Computed properties of Cs2As2TeSSe4 (P1)

This crystal was modelled from CsVSSe2 (P-1; itself a constructed crystal) by replacing 50% of the S by Te in an ordered pattern, then replacing V by As.

How was it computed?
Our DFT code relaxed the cell in PBEsol, with our DFT code's soft PAW datasets, plane waves to 420 eV, Gaussian smearing of 0.1 eV. A copy was also relaxed with the hybrid HSE06 (our DFT code) and the machine-learned potential PET-MAD-S 1.6.

Computing times, on virtual CPUs of a shared AMD EPYC server
Method | k-points | One run
PBEsol (our DFT code) | 6×6×5 | 3.1 min on 2 CPUs
r2SCAN-L (VASP) | 6×6×5 | not given
r2SCAN (our DFT code) | 6×6×5 | 2.1 min on 2 CPUs
HSE06 (our DFT code) | 6×6×5 | 1.9 min on 12 CPUs
PET-MAD-S 1.6 | n/a | under 1 s on 1 CPU
One run is the wall time to compute the 10-atom cell from scratch, at fixed geometry with those k-points, plus any analysis of its bands, orbitals and charges, which differs between methods.

The cell's proportions changed by 31% as it relaxed. Spin-orbit coupling is left out of the properties listed below, though the crystal holds Te. The formation energy's elemental references include the S8 molecule.

Where are the atoms?
The crystal is triclinic (P1). Its primitive cell in extended XYZ format, in Å:
10
Lattice="6.6679 -0.2814 0.808 -2.8365 7.3328 0.0582 -0.3673 -3.3761 6.7918" pbc="T T T"
Te 0.214 -0.358 4.802
S 3.297 4.364 2.944
As -1.498 4.903 3.557
As 4.737 -1.362 3.939
Se -0.945 2.334 4.167
Se 4.307 1.09 3.358
Se 0.125 5.763 2.004
Se 3.291 -2.289 5.593
Cs 1.29 1.738 1.58
Cs 2.503 2.193 6.345

What does the calculation predict?
Property | PBEsol | HSE06 | PET-MAD-S 1.6
Band gap (eV) | 0.00 | 1.14 | n/a
Formation energy (eV/atom) | −0.431 | −0.475 | −0.513
Volume per atom (Å³) | 33.79 | 37.31 | 34.53
Bulk modulus (GPa) | n/a | n/a | 13

It has no band gap in PBEsol. Local-orbital rev-vdW-DF2 in the program CP2K has no result, as its relaxation didn't settle in 14 steps.

What is known of its stability?
At 0 K, PBEsol finds no imaginary vibration at the zone centre, though PET-MAD-S 1.6 finds it unstable, with imaginary vibration in a supercell of 80 atoms (down to 104i cm⁻¹).